Relaxed crystal structures

Rh2ZnSi (Fm-3m), relaxed in r2SCAN:
{"group": "Fm-3m", "cell": {"a": 5.893}, "sites": [["Rh", "8c", 0.25, 0.25, 0.25], ["Zn", "4a", 0, 0, 0], ["Si", "4b", 0.5, 0.5, 0.5]]}

MgRh2Si (Fm-3m), relaxed in r2SCAN:
{"group": "Fm-3m", "cell": {"a": 5.951}, "sites": [["Mg", "4a", 0, 0, 0], ["Rh", "8c", 0.25, 0.25, 0.25], ["Si", "4b", 0.5, 0.5, 0.5]]}

LiRh2Sb (Fm-3m), relaxed in r2SCAN:
{"group": "Fm-3m", "cell": {"a": 6.135}, "sites": [["Li", "4a", 0, 0, 0], ["Rh", "8c", 0.25, 0.25, 0.25], ["Sb", "4b", 0.5, 0.5, 0.5]]}

LiRh2Ge (Fm-3m), relaxed in r2SCAN:
{"group": "Fm-3m", "cell": {"a": 5.86}, "sites": [["Li", "4a", 0, 0, 0], ["Rh", "8c", 0.25, 0.25, 0.25], ["Ge", "4b", 0.5, 0.5, 0.5]]}

VRh2Be (Fm-3m), relaxed in r2SCAN:
{"group": "Fm-3m", "cell": {"a": 5.81}, "sites": [["V", "4a", 0, 0, 0], ["Rh", "8c", 0.25, 0.25, 0.25], ["Be", "4b", 0.5, 0.5, 0.5]]}

LuRh2Tl (Fm-3m), relaxed in r2SCAN:
{"group": "Fm-3m", "cell": {"a": 6.569}, "sites": [["Lu", "4a", 0, 0, 0], ["Rh", "8c", 0.25, 0.25, 0.25], ["Tl", "4b", 0.5, 0.5, 0.5]]}

Sc2RuRh (Fm-3m), relaxed in r2SCAN:
{"group": "Fm-3m", "cell": {"a": 6.396}, "sites": [["Sc", "8c", 0.25, 0.25, 0.25], ["Ru", "4a", 0, 0, 0], ["Rh", "4b", 0.5, 0.5, 0.5]]}
